Relaxed crystal structures

LiIrAsP (P63mc), relaxed in r2SCAN:
{"group": "P6_3mc", "cell": {"a": 3.912, "c": 9.035}, "sites": [["Li", "2b", "1/3", "2/3", 0.735], ["Ir", "2a", 0, 0, 0.0154], ["As", "2b", "1/3", "2/3", 0.3904], ["P", "2b", "1/3", "2/3", 0.1182]]}

RuSiAsP (Pnma), relaxed in r2SCAN:
{"group": "Pnma", "cell": {"a": 15.773, "b": 3.06, "c": 5.39}, "sites": [["Ru", "4c", 0.1481, 0.25, 0.6757], ["Si", "4c", 0.1121, 0.75, 0.3514], ["As", "4c", 0.2054, 0.75, 0.0049], ["P", "4c", 0.0137, 0.25, 0.8601]]}

RuSiAsP (Pnma), relaxed in r2SCAN:
{"group": "Pnma", "cell": {"a": 16.063, "b": 3.097, "c": 5.29}, "sites": [["Ru", "4c", 0.1608, 0.25, 0.6709], ["Si", "4c", 0.1232, 0.75, 0.3384], ["P", "4c", 0.2064, 0.75, 0.9911], ["As", "4c", 0.014, 0.25, 0.835]]}

RuSiAsP (Pmc21), relaxed in r2SCAN:
{"group": "Pmc2_1", "cell": {"a": 3.098, "b": 5.336, "c": 15.867}, "sites": [["Ru", "2a", 0, 0.4126, 0.1481], ["Si", "2b", 0.5, 0.0902, 0.109], ["As", "2b", 0.5, 0.7453, 0.2012], ["P", "2a", 0, 0.5878, 0.0101], ["Ru", "2b", 0.5, 0.0891, 0.849], ["P", "2a", 0, 0.3959, 0.8879], ["As", "2a", 0, 0.7497, 0.7926], ["Si", "2b", 0.5, 0.8813, 0.9805]]}

OsSiAsP (Pnma), relaxed in r2SCAN:
{"group": "Pnma", "cell": {"a": 15.782, "b": 3.087, "c": 5.381}, "sites": [["Os", "4c", 0.1478, 0.25, 0.6756], ["Si", "4c", 0.1117, 0.75, 0.3513], ["As", "4c", 0.2053, 0.75, 0.0061], ["P", "4c", 0.0137, 0.25, 0.86]]}

IrSiAsP (P21/c), relaxed in r2SCAN:
{"group": "P2_1/c", "cell": {"a": 6.09, "b": 15.586, "c": 6.17, "beta": 112.77}, "sites": [["Ir", "4e", 0.8123, 0.1491, 0.4979], ["Ir", "4e", 0.2667, 0.1474, 0.9216], ["Si", "4e", 0.1991, 0.1134, 0.531], ["Si", "4e", 0.684, 0.1155, 0.0872], ["As", "4e", 0.8757, 0.2032, 0.8966], ["As", "4e", 0.3809, 0.2029, 0.3404], ["P", "4e", 0.6975, 0.0138, 0.575], ["P", "4e", 0.1966, 0.0114, 0.0337]]}

IrSiAsP (P21), relaxed in r2SCAN:
{"group": "P2_1", "cell": {"a": 6.056, "b": 15.704, "c": 6.13, "beta": 111.67}, "sites": [["Ir", "2a", 0.8184, 0.151, 0.246], ["Ir", "2a", 0.269, 0.1491, 0.6684], ["Si", "2a", 0.2024, 0.1103, 0.2815], ["Si", "2a", 0.6818, 0.1129, 0.839], ["As", "2a", 0.877, 0.2003, 0.6458], ["As", "2a", 0.3852, 0.1997, 0.089], ["Si", "2a", 0.6998, 0.0159, 0.3255], ["Si", "2a", 0.1984, 0.013, 0.7831], ["Ir", "2a", 0.18, 0.8496, 0.2612], ["Ir", "2a", 0.7233, 0.8513, 0.8355], ["P", "2a", 0.797, 0.8882, 0.2203], ["P", "2a", 0.3123, 0.8852, 0.6694], ["As", "2a", 0.1184, 0.7963, 0.8597], ["As", "2a", 0.6153, 0.7972, 0.4117], ["P", "2a", 0.3054, 0.9848, 0.1737], ["P", "2a", 0.8045, 0.9882, 0.716]]}

RhSiAsP (P21), relaxed in r2SCAN:
{"group": "P2_1", "cell": {"a": 6.048, "b": 15.721, "c": 6.116, "beta": 112.45}, "sites": [["Rh", "2a", 0.8156, 0.151, 0.2452], ["Rh", "2a", 0.2669, 0.1492, 0.6719], ["Si", "2a", 0.1992, 0.1101, 0.2853], ["Si", "2a", 0.6817, 0.1113, 0.8376], ["As", "2a", 0.8749, 0.2003, 0.6451], ["As", "2a", 0.381, 0.2001, 0.0933], ["Si", "2a", 0.7, 0.0157, 0.322], ["Si", "2a", 0.1995, 0.013, 0.7859], ["Rh", "2a", 0.1809, 0.8494, 0.2633], ["Rh", "2a", 0.7238, 0.8512, 0.8333], ["P", "2a", 0.7977, 0.8874, 0.2189], ["P", "2a", 0.3094, 0.8852, 0.6736], ["As", "2a", 0.1188, 0.7958, 0.8606], ["As", "2a", 0.6183, 0.7962, 0.4087], ["P", "2a", 0.3045, 0.9848, 0.1778], ["P", "2a", 0.8042, 0.9879, 0.7139]]}

IrSiAsP (P21/c), relaxed in r2SCAN:
{"group": "P2_1/c", "cell": {"a": 7.395, "b": 5.125, "c": 7.074, "beta": 93.39}, "sites": [["Ir", "4e", 0.1802, -0.0028, 0.9146], ["Si", "4e", 0.4211, 0.154, 0.3932], ["As", "4e", 0.058, 0.1669, 0.6096], ["P", "4e", 0.3222, 0.8257, 0.2045]]}

RuSiAsP (Pnma), relaxed in PBEsol:
{"group": "Pnma", "cell": {"a": 15.68, "b": 3.024, "c": 5.387}, "sites": [["Ru", "4c", 0.1483, 0.25, 0.6758], ["Si", "4c", 0.1118, 0.75, 0.3505], ["As", "4c", 0.2062, 0.75, 0.0042], ["P", "4c", 0.0146, 0.25, 0.8592]]}

RuSiAsP (Pmc21), relaxed in PBEsol:
{"group": "Pmc2_1", "cell": {"a": 3.018, "b": 10.719, "c": 15.819}, "sites": [["Ru", "2a", 0, 0.2119, 0.148], ["Ru", "2a", 0, 0.6995, 0.1498], ["Ru", "2b", 0.5, 0.0379, 0.8482], ["Ru", "2b", 0.5, 0.5499, 0.8498], ["As", "2b", 0.5, 0.3752, 0.2033], ["As", "2b", 0.5, 0.8746, 0.2036], ["As", "2a", 0, 0.3768, 0.7966], ["As", "2a", 0, 0.8736, 0.7919], ["Si", "2b", 0.5, 0.0486, 0.1089], ["P", "2b", 0.5, 0.5476, 0.1106], ["P", "2a", 0, 0.3004, 0.0143], ["Si", "2a", 0, 0.7974, 0.0162], ["Si", "2a", 0, 0.2002, 0.8884], ["P", "2a", 0, 0.7033, 0.8876], ["Si", "2b", 0.5, 0.4527, 0.9825], ["P", "2b", 0.5, 0.9489, 0.9826]]}

FeSiAsP (Pnma), relaxed in r2SCAN:
{"group": "Pnma", "cell": {"a": 15.303, "b": 2.971, "c": 5.213}, "sites": [["Fe", "4c", 0.1496, 0.25, 0.6844], ["Si", "4c", 0.1126, 0.75, 0.3675], ["As", "4c", 0.2063, 0.75, 1.0043], ["P", "4c", 0.0166, 0.25, 0.8547]]}
